Relaxed surfaces of NiV9O15 (P-1)

Miller indices refer to the conventional cell with roughly a = 7.5 Å, b = 8.8 Å, c = 9.1 Å, alpha = 80.8°, beta = 71.8°, gamma = 67.0°. A slab's termination, or an adsorbate's site, needn't be the most stable one. Unless it was free, the lattice is the bulk crystal's, which may come from another functional.

A (01-2) slab with H added as an adsorbate (1 H, 4 Ni, 60 O and 36 V atoms, net moment 60.9 μB), relaxed in RPBE with the first 50 atoms held:
101
Lattice="7.4752 0 0 -1.8545 18.6072 0 0 0 20.74" pbc="T T F"
O 0.244 9.993 5.805
O 7.233 2.348 6.083
O 1.21 17.483 6.128
O 4.596 1.286 6.235
O 1.258 4.988 6.161
O 3.851 6.284 6.219
O 1.964 12.396 6.18
O 4.562 13.71 6.188
O -1.379 16.158 6.156
O 5.379 8.71 6.275
Ni 6.893 4.214 6.459
V 0.277 11.55 6.601
V 2.785 0.625 6.706
V 6.359 0.858 6.68
V 2.947 4.574 6.712
V 3.521 8.096 6.738
V 3.749 11.974 6.696
V 4.291 15.509 6.688
V 0.365 15.716 6.652
V -0.258 8.354 6.775
O 2.493 2.643 7.08
O 4.958 4.072 7.122
O 1.587 7.72 7.052
O 3.323 10.089 7.093
O 2.34 15.225 7.114
O 4.021 17.517 7.092
O 0.87 0.335 7.213
O 5.766 11.522 7.19
O -0.097 13.845 7.167
O 6.648 6.513 7.29
V 0.661 2.375 7.9
V 4.403 2.409 7.922
V 0.997 5.973 7.875
V 4.904 6.014 7.874
V 5.205 9.764 7.916
V 5.608 13.449 7.92
V 1.761 13.469 7.94
V -1.552 17.217 7.918
V 2.184 17.179 7.908
Ni 1.603 9.86 8.069
O 0.248 16.548 8.37
O 3.54 0.431 8.476
O 6.199 1.67 8.46
O 2.879 5.345 8.477
O 4.312 7.874 8.507
O -0.53 9.084 8.517
O 0.912 11.652 8.462
O 3.599 12.771 8.471
O 5.073 15.318 8.471
O 0.332 4.144 8.629
O 3.774 2.952 9.604
O 2.823 16.613 9.711
O 1.222 1.737 9.766
O 5.381 5.407 9.785
O 0.562 6.639 9.764
O 4.649 10.363 9.771
O 6.125 12.91 9.774
O 1.349 14.011 9.78
O 5.386 17.77 9.778
O 1.997 9.133 9.872
Ni 0.525 15.712 10.141
V 3.131 1.161 10.348
V -0.3 4.66 10.319
V 3.444 4.713 10.344
V 0.065 8.497 10.333
V 3.796 8.464 10.318
V 0.488 12.194 10.307
V 4.109 12.233 10.326
V 4.525 15.896 10.284
V 6.673 1.052 10.383
O 4.924 0.527 10.963
O 3.229 6.742 11.021
O 6.611 2.998 11.133
O -0.099 10.449 11.131
O 2.342 11.834 11.08
O 3.957 14.16 11.093
O 0.638 18.031 11.144
O 1.608 4.436 11.161
O 5.699 8.163 11.153
O -1.106 15.599 11.205
V 2.37 17.324 11.412
V 1.153 2.507 11.531
V 1.316 6.447 11.534
V -1.193 17.594 11.49
V 5.224 6.22 11.565
V 1.875 9.962 11.593
V 5.424 10.161 11.554
V 5.974 13.674 11.562
V 1.957 14.142 11.638
Ni 4.686 2.885 11.822
O 0.259 0.784 12.03
O -0.494 5.788 12.009
O 2.853 2.11 12.081
O 1.034 8.196 12.116
O 3.621 9.52 12.087
O 5.16 11.962 12.068
O 0.282 13.283 12.082
O 4.34 4.749 12.176
O 4.305 16.972 12.152
O 1.994 15.726 12.454
H 4.225 16.32 12.869

A (01-2) slab with OH added as an adsorbate (1 H, 4 Ni, 61 O and 36 V atoms, net moment 55 μB), relaxed in RPBE with the first 50 atoms held:
102
Lattice="7.4752 0 0 -1.8545 18.6072 0 0 0 20.74" pbc="T T F"
O 0.244 9.993 5.805
O 7.233 2.348 6.083
O 1.21 17.483 6.128
O 4.596 1.286 6.235
O 1.258 4.988 6.161
O 3.851 6.284 6.219
O 1.964 12.396 6.18
O 4.562 13.71 6.188
O -1.379 16.158 6.156
O 5.379 8.71 6.275
Ni 6.893 4.214 6.459
V 0.277 11.55 6.601
V 2.785 0.625 6.706
V 6.359 0.858 6.68
V 2.947 4.574 6.712
V 3.521 8.096 6.738
V 3.749 11.974 6.696
V 4.291 15.509 6.688
V 0.365 15.716 6.652
V -0.258 8.354 6.775
O 2.493 2.643 7.08
O 4.958 4.072 7.122
O 1.587 7.72 7.052
O 3.323 10.089 7.093
O 2.34 15.225 7.114
O 4.021 17.517 7.092
O 0.87 0.335 7.213
O 5.766 11.522 7.19
O -0.097 13.845 7.167
O 6.648 6.513 7.29
V 0.661 2.375 7.9
V 4.403 2.409 7.922
V 0.997 5.973 7.875
V 4.904 6.014 7.874
V 5.205 9.764 7.916
V 5.608 13.449 7.92
V 1.761 13.469 7.94
V -1.552 17.217 7.918
V 2.184 17.179 7.908
Ni 1.603 9.86 8.069
O 0.248 16.548 8.37
O 3.54 0.431 8.476
O 6.199 1.67 8.46
O 2.879 5.345 8.477
O 4.312 7.874 8.507
O -0.53 9.084 8.517
O 0.912 11.652 8.462
O 3.599 12.771 8.471
O 5.073 15.318 8.471
O 0.332 4.144 8.629
O 3.78 2.939 9.612
O 0.558 6.648 9.74
O 2.782 16.595 9.718
O 5.415 17.804 9.735
O 1.232 1.734 9.761
O 5.395 5.403 9.77
O 4.641 10.361 9.757
O 6.126 12.906 9.756
O 1.352 14.018 9.769
O 2.001 9.103 9.867
Ni 0.637 15.802 10.166
V -0.284 4.674 10.313
V 3.461 4.713 10.335
V 3.732 8.535 10.349
V 0.49 12.166 10.303
V 4.094 12.206 10.32
V 4.518 15.912 10.326
V 3.116 1.11 10.368
V 6.678 1.062 10.367
V 0.159 8.559 10.353
O 4.939 0.561 10.938
O 3.257 6.757 10.992
O -0.15 10.463 11.037
O 2.344 11.796 11.027
O 3.96 14.146 11.048
O 6.629 3.012 11.118
O 1.633 4.442 11.142
O -1.081 15.581 11.141
O 5.744 8.165 11.158
O 0.667 17.976 11.197
V 1.162 2.512 11.523
V 5.256 6.253 11.529
V 1.333 6.463 11.48
V 5.428 10.117 11.531
V 5.961 13.689 11.524
V 2.507 17.327 11.456
V -1.264 17.582 11.501
V 1.976 14.093 11.621
Ni 4.69 2.897 11.787
V 1.834 9.99 11.878
O 0.26 0.793 12.01
O -0.456 5.798 11.988
O 5.14 11.943 12.004
O 0.277 13.275 12.007
O 4.341 16.97 11.963
O 2.857 2.104 12.073
O 4.369 4.77 12.142
O 1.131 8.163 12.125
O 3.678 9.488 12.1
O 1.986 15.673 12.383
O 1.446 10.614 13.549
H 2.182 10.591 14.186

A (01-2) slab with H added as an adsorbate (1 H, 4 Ni, 60 O and 36 V atoms, net moment 58.9 μB), relaxed in RPBE with the first 50 atoms held:
101
Lattice="7.4752 0 0 -1.8545 18.6072 0 0 0 20.74" pbc="T T F"
O 0.244 9.993 5.805
O 7.233 2.348 6.083
O 1.21 17.483 6.128
O 4.596 1.286 6.235
O 1.258 4.988 6.161
O 3.851 6.284 6.219
O 1.964 12.396 6.18
O 4.562 13.71 6.188
O -1.379 16.158 6.156
O 5.379 8.71 6.275
Ni 6.893 4.214 6.459
V 0.277 11.55 6.601
V 2.785 0.625 6.706
V 6.359 0.858 6.68
V 2.947 4.574 6.712
V 3.521 8.096 6.738
V 3.749 11.974 6.696
V 4.291 15.509 6.688
V 0.365 15.716 6.652
V -0.258 8.354 6.775
O 2.493 2.643 7.08
O 4.958 4.072 7.122
O 1.587 7.72 7.052
O 3.323 10.089 7.093
O 2.34 15.225 7.114
O 4.021 17.517 7.092
O 0.87 0.335 7.213
O 5.766 11.522 7.19
O -0.097 13.845 7.167
O 6.648 6.513 7.29
V 0.661 2.375 7.9
V 4.403 2.409 7.922
V 0.997 5.973 7.875
V 4.904 6.014 7.874
V 5.205 9.764 7.916
V 5.608 13.449 7.92
V 1.761 13.469 7.94
V -1.552 17.217 7.918
V 2.184 17.179 7.908
Ni 1.603 9.86 8.069
O 0.248 16.548 8.37
O 3.54 0.431 8.476
O 6.199 1.67 8.46
O 2.879 5.345 8.477
O 4.312 7.874 8.507
O -0.53 9.084 8.517
O 0.912 11.652 8.462
O 3.599 12.771 8.471
O 5.073 15.318 8.471
O 0.332 4.144 8.629
O 3.778 2.965 9.602
O 0.518 6.639 9.723
O 2.829 16.627 9.71
O 1.226 1.749 9.76
O 5.379 5.426 9.789
O 4.646 10.37 9.762
O 6.129 12.921 9.776
O 1.352 14.023 9.774
O 5.388 17.781 9.777
O 1.985 9.122 9.878
Ni 0.512 15.714 10.141
V 3.133 1.178 10.349
V -0.268 4.704 10.305
V 3.435 4.728 10.348
V 3.796 8.475 10.324
V 0.495 12.199 10.303
V 4.118 12.246 10.326
V 4.527 15.907 10.282
V 6.678 1.071 10.386
V 0.116 8.469 10.395
O 4.927 0.546 10.962
O 3.18 6.754 11.013
O 6.62 3.03 11.123
O 1.603 4.47 11.139
O -0.115 10.482 11.119
O 2.344 11.852 11.069
O 3.958 14.173 11.089
O 0.64 18.052 11.147
O 5.717 8.183 11.162
O -1.11 15.616 11.214
V 2.372 17.342 11.408
V 1.15 2.552 11.51
V 1.263 6.569 11.512
V 5.428 10.176 11.537
V -1.191 17.614 11.489
V 5.231 6.245 11.56
V 1.838 9.997 11.586
V 5.975 13.685 11.565
V 1.958 14.157 11.633
Ni 4.693 2.914 11.805
O 0.263 0.807 12.021
O -0.466 5.848 12.026
O 3.609 9.539 12.047
O 2.854 2.145 12.063
O 5.154 11.975 12.07
O 0.286 13.296 12.076
O 4.305 16.991 12.149
O 4.351 4.777 12.171
O 1.034 8.274 12.183
O 1.992 15.742 12.445
H 4.237 16.344 12.871

A (01-2) slab (4 Ni, 60 O and 36 V atoms, net moment 57.9 μB), relaxed in RPBE with the first 50 atoms held:
100
Lattice="7.4752 0 0 -1.8545 18.6072 0 0 0 20.74" pbc="T T F"
O 0.244 9.993 5.805
O 7.233 2.348 6.083
O 1.21 17.483 6.128
O 4.596 1.286 6.235
O 1.258 4.988 6.161
O 3.851 6.284 6.219
O 1.964 12.396 6.18
O 4.562 13.71 6.188
O -1.379 16.158 6.156
O 5.379 8.71 6.275
Ni 6.893 4.214 6.459
V 0.277 11.55 6.601
V 2.785 0.625 6.706
V 6.359 0.858 6.68
V 2.947 4.574 6.712
V 3.521 8.096 6.738
V 3.749 11.974 6.696
V 4.291 15.509 6.688
V 0.365 15.716 6.652
V -0.258 8.354 6.775
O 2.493 2.643 7.08
O 4.958 4.072 7.122
O 1.587 7.72 7.052
O 3.323 10.089 7.093
O 2.34 15.225 7.114
O 4.021 17.517 7.092
O 0.87 0.335 7.213
O 5.766 11.522 7.19
O -0.097 13.845 7.167
O 6.648 6.513 7.29
V 0.661 2.375 7.9
V 4.403 2.409 7.922
V 0.997 5.973 7.875
V 4.904 6.014 7.874
V 5.205 9.764 7.916
V 5.608 13.449 7.92
V 1.761 13.469 7.94
V -1.552 17.217 7.918
V 2.184 17.179 7.908
Ni 1.603 9.86 8.069
O 0.248 16.548 8.37
O 3.54 0.431 8.476
O 6.199 1.67 8.46
O 2.879 5.345 8.477
O 4.312 7.874 8.507
O -0.53 9.084 8.517
O 0.912 11.652 8.462
O 3.599 12.771 8.471
O 5.073 15.318 8.471
O 0.332 4.144 8.629
O 3.777 2.939 9.609
O 0.521 6.639 9.723
O 2.783 16.602 9.721
O 5.416 17.815 9.733
O 1.231 1.738 9.757
O 5.38 5.419 9.784
O 4.648 10.367 9.76
O 6.131 12.916 9.769
O 1.342 14.036 9.773
O 1.99 9.12 9.877
Ni 0.649 15.825 10.172
V -0.266 4.703 10.305
V 3.434 4.71 10.346
V 3.801 8.471 10.327
V 0.494 12.215 10.297
V 4.126 12.24 10.32
V 4.527 15.927 10.323
V 3.112 1.112 10.366
V 6.679 1.075 10.369
V 0.117 8.47 10.395
O 4.936 0.569 10.949
O 3.184 6.748 11.019
O 3.964 14.168 11.047
O 6.629 3.029 11.108
O 1.607 4.46 11.137
O -0.109 10.486 11.114
O 2.348 11.858 11.069
O -1.07 15.604 11.148
O 5.721 8.181 11.158
O 0.668 17.975 11.195
V 1.156 2.54 11.506
V 1.264 6.568 11.512
V 5.436 10.184 11.536
V 5.977 13.717 11.544
V 2.512 17.332 11.461
V -1.267 17.6 11.502
V 5.226 6.238 11.555
V 1.844 9.998 11.583
V 1.977 14.132 11.635
Ni 4.697 2.887 11.769
O 0.258 0.807 12.009
O -0.464 5.845 12.02
O 3.615 9.541 12.043
O 4.35 16.982 11.964
O 2.849 2.116 12.059
O 5.156 11.98 12.053
O 0.288 13.293 12.057
O 4.357 4.75 12.151
O 1.038 8.274 12.18
O 2.012 15.691 12.43

A (01-2) slab with S added as an adsorbate (4 Ni, 60 O, 1 S and 36 V atoms, net moment 57.9 μB), relaxed in RPBE with the first 50 atoms held:
101
Lattice="7.4752 0 0 -1.8545 18.6072 0 0 0 20.74" pbc="T T F"
O 0.244 9.993 5.805
O 7.233 2.348 6.083
O 1.21 17.483 6.128
O 4.596 1.286 6.235
O 1.258 4.988 6.161
O 3.851 6.284 6.219
O 1.964 12.396 6.18
O 4.562 13.71 6.188
O -1.379 16.158 6.156
O 5.379 8.71 6.275
Ni 6.893 4.214 6.459
V 0.277 11.55 6.601
V 2.785 0.625 6.706
V 6.359 0.858 6.68
V 2.947 4.574 6.712
V 3.521 8.096 6.738
V 3.749 11.974 6.696
V 4.291 15.509 6.688
V 0.365 15.716 6.652
V -0.258 8.354 6.775
O 2.493 2.643 7.08
O 4.958 4.072 7.122
O 1.587 7.72 7.052
O 3.323 10.089 7.093
O 2.34 15.225 7.114
O 4.021 17.517 7.092
O 0.87 0.335 7.213
O 5.766 11.522 7.19
O -0.097 13.845 7.167
O 6.648 6.513 7.29
V 0.661 2.375 7.9
V 4.403 2.409 7.922
V 0.997 5.973 7.875
V 4.904 6.014 7.874
V 5.205 9.764 7.916
V 5.608 13.449 7.92
V 1.761 13.469 7.94
V -1.552 17.217 7.918
V 2.184 17.179 7.908
Ni 1.603 9.86 8.069
O 0.248 16.548 8.37
O 3.54 0.431 8.476
O 6.199 1.67 8.46
O 2.879 5.345 8.477
O 4.312 7.874 8.507
O -0.53 9.084 8.517
O 0.912 11.652 8.462
O 3.599 12.771 8.471
O 5.073 15.318 8.471
O 0.332 4.144 8.629
O 3.78 2.941 9.612
O 2.773 16.586 9.719
O 5.41 17.802 9.733
O 1.231 1.735 9.762
O 5.398 5.41 9.776
O 0.569 6.628 9.767
O 1.998 9.01 9.768
O 4.644 10.344 9.765
O 6.108 12.892 9.755
O 1.344 14.007 9.778
Ni 0.637 15.797 10.168
V -0.279 4.679 10.321
V 3.462 4.712 10.339
V 3.673 8.53 10.299
V 0.169 8.557 10.322
V 0.483 12.183 10.301
V 4.06 12.179 10.344
V 4.511 15.902 10.326
V 3.115 1.108 10.37
V 6.672 1.058 10.369
O 4.935 0.552 10.937
O 3.272 6.766 11.017
O 3.947 14.137 11.047
O 6.628 3.012 11.122
O -0.054 10.438 11.125
O 2.297 11.8 11.13
O -1.09 15.577 11.131
O 1.634 4.452 11.153
O 5.724 8.176 11.17
O 0.664 17.973 11.196
V 1.159 2.512 11.522
V 5.263 6.256 11.536
V 1.345 6.473 11.523
V 5.94 13.682 11.517
V 2.5 17.314 11.46
V -1.268 17.578 11.497
V 5.452 10.11 11.562
V 1.965 14.075 11.64
Ni 4.689 2.9 11.792
O 0.257 0.79 12.007
O -0.462 5.806 12.003
O 3.575 9.503 12.008
O 5.145 11.937 12.003
O 0.244 13.285 12.011
O 4.339 16.964 11.958
O 2.858 2.105 12.07
O 4.369 4.773 12.142
O 1.066 8.249 12.095
V 1.803 10.091 12.189
O 1.986 15.666 12.389
S 1.545 10.694 14.138

A (01-2) slab (6 Ni, 90 O and 54 V atoms, net moment 90 μB), relaxed in r2SCAN:
150
Lattice="7.378 0 0 -1.844 18.3288 0 0 0 24.2282" pbc="T T F"
O 1.245 5.005 7.345
O 0.41 9.9 7.286
O 4.567 1.309 7.446
O -0.187 2.458 7.388
O 3.822 6.201 7.413
O 5.304 8.611 7.39
O 1.956 12.328 7.395
O 4.534 13.551 7.396
O -1.347 15.978 7.373
O 1.241 17.224 7.367
V 6.309 0.875 7.811
Ni 6.739 4.324 7.806
V 2.894 4.559 7.844
V 3.455 8.011 7.848
V 0.205 11.612 7.8
V 3.706 11.821 7.844
V 2.76 0.65 7.865
V -0.336 8.217 7.859
V 4.23 15.33 7.854
V 0.378 15.511 7.855
O 1.561 7.661 8.27
O 3.27 9.978 8.309
O 4.012 17.311 8.347
O 0.894 0.358 8.369
O 2.492 2.659 8.362
O 4.856 4.036 8.367
O 6.549 6.373 8.444
O 5.676 11.397 8.363
O -0.081 13.665 8.371
O 2.333 15.048 8.373
V 0.731 2.285 9.113
V 1.014 5.929 9.114
V 4.799 5.955 9.144
V 5.121 9.631 9.12
V -1.498 16.95 9.149
V 4.384 2.373 9.172
Ni 1.501 9.632 9.176
V 1.759 13.302 9.182
V 5.5 13.281 9.152
V 2.189 16.963 9.153
O 3.536 0.48 9.641
O 6.178 1.63 9.607
O 0.228 4.115 9.635
O 2.835 5.302 9.631
O 4.236 7.805 9.624
O -0.503 8.943 9.635
O 0.91 11.477 9.603
O 3.569 12.608 9.629
O 5.012 15.129 9.642
O 0.285 16.315 9.599
O 1.251 1.706 10.934
O 3.819 2.888 10.921
O 0.545 6.542 10.949
O 4.602 10.217 10.938
O 2.749 16.402 10.931
O 5.293 5.374 10.965
O 1.956 9.021 10.994
O 6.013 12.72 10.973
O 1.291 13.83 10.969
O 5.352 17.527 10.955
V 6.702 1.052 11.413
V -0.286 4.677 11.384
V 3.401 4.733 11.417
V 0.069 8.385 11.413
V 3.718 8.412 11.423
V 0.439 12.031 11.38
V 4.12 12.05 11.434
Ni 0.759 15.679 11.398
V 3.052 1.071 11.474
V 4.466 15.722 11.459
O 4.918 0.652 12.063
O 6.583 2.97 12.078
O 1.619 4.357 12.116
O 3.201 6.665 12.115
O 5.632 8.025 12.113
O -0.098 10.304 12.115
O 2.333 11.663 12.113
O 3.915 13.972 12.112
O -1.049 15.359 12.151
O 0.616 17.677 12.166
V 1.068 2.607 12.769
Ni 4.775 2.65 12.83
V 1.414 6.278 12.794
V 5.095 6.298 12.848
V 1.816 9.917 12.805
V 5.465 9.943 12.815
V 2.133 13.595 12.812
V 5.82 13.651 12.845
V -1.168 17.277 12.815
V 2.482 17.258 12.754
O 3.578 9.307 13.234
O 0.182 0.802 13.273
O 2.785 1.927 13.297
O 4.243 4.499 13.259
O -0.479 5.609 13.255
O 0.932 8.112 13.29
O 4.989 11.787 13.279
O 0.241 12.955 13.263
O 1.715 15.441 13.307
O 4.283 16.623 13.294
O 5.249 2.014 14.629
O 0.522 3.2 14.586
O 1.965 5.72 14.599
O 4.624 6.852 14.625
O 6.037 9.386 14.593
O 1.298 10.524 14.604
O 2.699 13.026 14.598
O 5.306 14.214 14.593
O -0.644 16.699 14.621
O 1.998 17.849 14.587
V 3.775 5.027 15.046
V 3.345 1.366 15.076
V 7.032 1.378 15.079
V 0.034 5.048 15.076
V 0.413 8.697 15.109
Ni 4.033 8.697 15.053
V 0.735 12.374 15.084
V 4.52 12.4 15.114
V 1.15 15.956 15.056
V 4.803 16.044 15.115
O -1.015 11.956 15.784
O 1.522 1.018 15.881
O 3.201 3.28 15.855
O 5.615 4.663 15.857
O -0.142 6.931 15.866
O 2.264 8.351 15.919
O 0.678 14.293 15.861
O 3.042 15.67 15.866
O 4.64 17.971 15.859
O 3.973 10.668 15.958
V 5.156 2.818 16.373
V 1.304 2.998 16.375
V 1.828 6.507 16.384
V 5.329 6.717 16.428
V 5.87 10.111 16.369
V 2.079 10.318 16.381
V 2.64 13.77 16.384
Ni -1.205 14.005 16.422
V -0.775 17.454 16.418
V 2.774 17.679 16.364
O 1 4.778 16.832
O 3.578 6 16.834
O 0.23 9.718 16.838
O 1.712 12.128 16.815
O 5.721 15.87 16.841
O 0.967 17.02 16.782
O 4.293 1.105 16.861
O 6.881 2.35 16.855
O 5.124 8.429 16.942
O 4.289 13.324 16.883

A (211) slab (6 Ni, 90 O and 54 V atoms, net moment 90 μB), relaxed in r2SCAN:
150
Lattice="11.3195 0 0 -0.9397 11.9496 0 0 0 24.2261" pbc="T T F"
O 10.018 3.214 7.293
O 10.64 0.539 7.368
O 5.701 0.875 7.397
O 3.653 2.859 7.373
O 7.988 5.231 7.389
O 3.033 5.656 7.37
O 1.045 7.652 7.429
O 7.382 8.023 7.409
O 5.368 10.036 7.395
O 0.522 10.477 7.383
V 3.893 0.968 7.84
V 8.289 3.364 7.81
V 4.495 4.43 7.842
V 1.233 5.707 7.848
V 8.883 6.814 7.842
V 1.837 9.247 7.809
Ni 9.92 10.486 7.794
V 6.248 11.599 7.842
V 0.102 2.066 7.878
V 5.574 8.132 7.857
O 1.109 3.81 8.291
O 10.579 5.977 8.301
O 3.592 8.377 8.331
O 1.875 1.188 8.404
O 8.081 1.454 8.358
O 6.207 3.576 8.371
O 5.409 6.221 8.355
O 9.753 8.594 8.37
O 7.899 10.73 8.403
O 2.806 11.031 8.373
V 9.691 0.5 9.124
V 6.19 1.757 9.143
V 3.517 6.534 9.145
V -0.046 7.701 9.141
V 7.866 8.909 9.145
V 0.888 11.326 9.127
V 2.66 2.937 9.158
Ni 10.511 4.198 9.198
V 6.99 5.28 9.168
V 4.355 10.097 9.164
O 4.27 1.681 9.625
O 8.572 4.045 9.607
O 3.699 4.53 9.59
O 1.595 6.44 9.624
O 8.077 6.866 9.622
O 5.947 8.839 9.641
O 1.083 9.28 9.598
O 10.309 11.258 9.633
O 5.443 11.683 9.626
O 10.733 2.086 9.65
O 8.962 0.185 10.929
O 4.181 6.964 10.923
O 8.555 9.278 10.935
O 3.653 9.707 10.915
O 6.852 2.143 10.951
O 1.981 2.561 10.96
O -0.111 4.506 11.027
O 6.369 4.968 10.958
O 10.651 7.325 10.962
O 1.564 11.675 10.965
V 7.057 0.124 11.422
V 3.604 1.304 11.438
V 0.066 2.527 11.434
V 7.917 3.726 11.386
Ni 4.446 4.868 11.379
V 0.931 6.073 11.426
V 8.722 7.285 11.427
V 1.77 9.679 11.411
V 9.602 10.887 11.379
V 5.214 8.518 11.472
O 5.167 0.42 12.083
O 0.028 0.682 12.121
O 9.468 2.788 12.105
O 4.329 3.05 12.143
O 8.72 5.472 12.13
O 6.819 7.563 12.122
O 1.736 7.857 12.104
O -0.164 9.948 12.096
O 6.089 10.239 12.067
O 2.467 5.181 12.159
V 9.43 0.943 12.792
V 5.892 2.167 12.788
V 2.438 3.346 12.804
V 10.273 4.533 12.847
V 6.786 5.741 12.815
V 3.342 6.902 12.754
V -0.166 8.135 12.799
V 7.625 9.347 12.8
Ni 4.11 10.552 12.847
V 0.639 11.694 12.84
O 8.667 10.914 13.199
O 7.515 0.909 13.266
O 2.643 1.328 13.275
O 0.533 3.285 13.297
O 6.991 3.745 13.261
O 4.902 5.713 13.311
O 0.001 6.141 13.291
O 9.225 8.095 13.264
O 4.374 8.456 13.303
O 2.187 10.452 13.268
O 10.082 1.384 14.576
O 5.225 1.789 14.601
O 3.112 3.737 14.6
O 9.566 4.161 14.594
O 7.473 6.14 14.628
O 2.609 6.581 14.585
O 0.479 8.554 14.604
O 6.961 8.98 14.602
O 4.857 10.889 14.636
O -0.017 11.375 14.619
Ni 9.364 11.222 15.028
V 6.836 0.533 15.068
V 3.306 1.713 15.083
V -0.195 2.97 15.102
V 7.668 4.094 15.099
V 4.2 5.322 15.062
V 0.69 6.51 15.081
V 8.602 7.719 15.085
V 5.039 8.886 15.081
V 1.566 10.139 15.058
O 7.62 2.282 15.822
O 0.656 4.689 15.823
O 1.415 2.016 15.868
O 5.75 4.388 15.853
O 10.122 6.826 15.856
O 4.964 7.043 15.895
O 3.147 9.199 15.871
O 9.296 9.443 15.925
O 7.447 11.61 15.935
O 2.349 11.844 15.855
V 9.393 1.404 16.348
V 1.207 0.106 16.416
V 5.603 2.503 16.386
V 2.308 3.821 16.384
Ni 9.956 4.934 16.432
V 6.718 6.173 16.417
V 2.981 7.288 16.369
V -0.327 8.606 16.384
V 7.323 9.713 16.378
V 4.061 10.99 16.384
O 3.795 2.596 16.829
O 8.033 4.943 16.843
O 3.187 5.384 16.831
O 1.174 7.396 16.817
O 7.51 7.768 16.797
O 0.568 10.189 16.837
O 10.797 0.256 16.933
O 5.843 0.612 16.853
O 10.175 2.931 16.858
O 5.523 9.764 16.856

A (021) slab (6 Ni, 90 O and 54 V atoms, net moment 90 μB), relaxed in r2SCAN:
150
Lattice="7.378 0 0 -1.9079 18.3575 0 0 0 24.2378" pbc="T T F"
O 2.45 0.13 7.311
O 3.953 2.47 7.411
O 6.528 3.694 7.361
O 0.63 6.153 7.398
O 3.212 7.35 7.418
O 4.642 9.771 7.377
O -0.048 10.953 7.38
O 1.34 13.477 7.419
O 5.374 17.156 7.381
O 3.87 14.722 7.468
V 0.764 0.501 7.824
V 4.8 4.177 7.844
V 0.92 4.382 7.848
Ni 5.509 11.576 7.807
V 1.585 11.717 7.808
V 2.112 15.277 7.847
V 4.207 0.68 7.876
V 1.466 7.884 7.862
V 4.962 8.092 7.861
V 5.673 15.388 7.881
O 0.17 15.643 8.32
O 2.639 17.09 8.285
O 6.134 0.963 8.358
O 1.192 2.381 8.382
O 2.825 4.631 8.384
O 5.251 6.045 8.37
O -0.507 8.31 8.408
O 1.954 9.717 8.392
O 3.495 11.977 8.404
O 5.955 13.427 8.354
V 0.036 10.063 9.143
V 4.032 13.668 9.138
V 0.295 13.779 9.136
V 4.4 17.445 9.134
V 2.99 2.725 9.183
V 6.703 2.704 9.156
V -0.325 6.39 9.178
V 3.384 6.358 9.171
V 3.763 10.112 9.166
Ni 0.693 17.368 9.196
O 4.925 3.404 9.632
O 0.142 4.549 9.6
O 1.597 7.071 9.639
O 5.63 10.72 9.648
O 0.854 11.924 9.604
O 2.242 14.44 9.617
O 4.888 15.588 9.641
O -1.094 18.12 9.618
O 3.512 0.912 9.655
O 4.221 8.223 9.652
O 3.151 10.692 10.909
O -0.192 14.339 10.938
O -0.213 2.105 10.96
O 2.516 3.262 10.975
O 3.87 5.773 10.978
O 6.517 6.971 10.965
O 0.531 9.478 10.971
O 4.573 13.153 10.955
O 1.274 16.842 11.011
O 3.875 17.978 10.96
V 0.323 0.315 11.406
V 4.001 0.287 11.441
V 4.388 3.927 11.439
Ni 0.721 3.976 11.392
V 1.07 7.629 11.437
V 4.708 7.627 11.436
V 5.025 11.248 11.409
V 1.362 11.305 11.407
V 1.71 15.014 11.414
V 5.39 14.985 11.433
O 2.102 0.654 12.13
O 4.569 2.02 12.143
O 6.111 4.354 12.148
O 1.191 5.741 12.146
O 2.816 7.976 12.092
O 5.274 9.363 12.09
O -0.562 11.697 12.095
O 1.905 13.063 12.108
O 3.51 15.341 12.131
O -1.411 16.733 12.107
V 2.645 2.412 12.831
V 6.36 2.469 12.829
V 2.937 6.088 12.801
V 6.677 6.09 12.802
Ni 3.286 9.741 12.846
V -0.381 9.79 12.799
V 0.006 13.43 12.797
V 3.683 13.402 12.832
V 0.389 17.06 12.823
V 4.087 17.09 12.804
O 0.825 15.233 13.227
O 6.812 0.564 13.283
O 0.856 3.025 13.329
O 3.476 4.239 13.267
O 4.868 6.746 13.273
O 0.137 7.944 13.26
O 1.491 10.455 13.263
O 4.219 11.612 13.278
O 5.602 14.096 13.278
O 2.291 17.736 13.3
O 3.153 1.793 14.634
O 5.755 2.997 14.59
O -0.215 5.494 14.586
O 2.41 6.646 14.599
O 3.865 9.168 14.638
O -0.918 10.313 14.606
O 0.495 12.805 14.583
O 3.193 13.954 14.619
O 4.589 16.487 14.597
O -0.143 17.634 14.621
Ni 1.406 14.707 15.042
V 7.353 0.049 15.099
V 0.244 3.605 15.072
V 3.971 3.654 15.095
V 4.332 7.327 15.06
V 0.623 7.359 15.067
V 1.017 10.993 15.055
V 4.682 11.013 15.082
V 5.076 14.63 15.104
V 1.804 18.296 15.101
O 0.511 1.74 15.834
O 2.053 4 15.846
O 4.514 5.407 15.829
O 5.43 0.29 15.884
O 6.134 7.672 15.868
O 1.181 9.086 15.854
O 2.815 11.336 15.856
O 5.251 12.754 15.88
O 1.929 16.431 15.918
O -0.54 14.985 15.953
V 2.422 2 16.429
Ni 5.876 2.142 16.43
V 6.423 5.625 16.377
V 2.541 5.833 16.376
V 3.087 9.335 16.39
V -0.793 9.54 16.394
V -0.2 13.037 16.362
V 3.243 13.216 16.414
V 3.804 16.686 16.357
V -0.013 16.798 16.391
O 2.666 0.24 16.819
O 0.795 6.367 16.82
O 3.376 7.564 16.839
O 0.053 11.247 16.827
O -1.771 17.352 16.77
O 4.055 2.764 16.858
O 6.743 3.946 16.86
O 4.857 10.023 16.876
O 1.557 13.587 16.927
O 4.103 14.918 16.857
